Relaxed crystal structures

Mn2SeS (P4mm), relaxed in r2SCAN:
{"group": "P4mm", "cell": {"a": 4.175, "c": 5.245}, "sites": [["Mn", "2c", 0.5, 0, 0], ["S", "1a", 0, 0, 0.2288], ["Se", "1b", 0.5, 0.5, 0.7289]]}

MnFeSe2 (Pccm), relaxed in r2SCAN:
{"group": "Pccm", "cell": {"a": 5.842, "b": 5.604, "c": 5.803}, "sites": [["Mn", "2e", 0, 0, 0.25], ["Fe", "2f", 0.5, 0, 0.25], ["Se", "4q", 0.26, 0.2491, 0]]}

Mn5As2Se2 (Pccm), relaxed in r2SCAN:
{"group": "Pccm", "cell": {"a": 5.945, "b": 11.405, "c": 5.97}, "sites": [["Mn", "2e", 0, 0, 0.25], ["Mn", "4k", 0, 0.2627, 0.25], ["Mn", "4l", 0.5, 0.2492, 0.25], ["As", "4q", 0.2398, 0.1301, 0], ["Se", "4q", 0.7388, 0.3784, 0]]}

Mn4As2Se (Cmcm), relaxed in r2SCAN:
{"group": "Cmcm", "cell": {"a": 17.621, "b": 5.948, "c": 5.972}, "sites": [["Mn", "8e", 0.084, 0, 0], ["Mn", "8e", 0.2558, 0, 0], ["As", "8g", 0.1692, 0.7633, 0.25], ["Se", "4c", 0, 0.2358, 0.25]]}

Mn5As2Se2 (Cccm), relaxed in r2SCAN:
{"group": "Cccm", "cell": {"a": 11.236, "b": 11.916, "c": 5.983}, "sites": [["Mn", "4a", 0, 0, 0.25], ["Mn", "8g", 0.2686, 0, 0.25], ["Mn", "8k", 0.25, 0.25, 0.2534], ["As", "8l", 0.1334, 0.1182, 0], ["Se", "8l", 0.3838, 0.8674, 0]]}
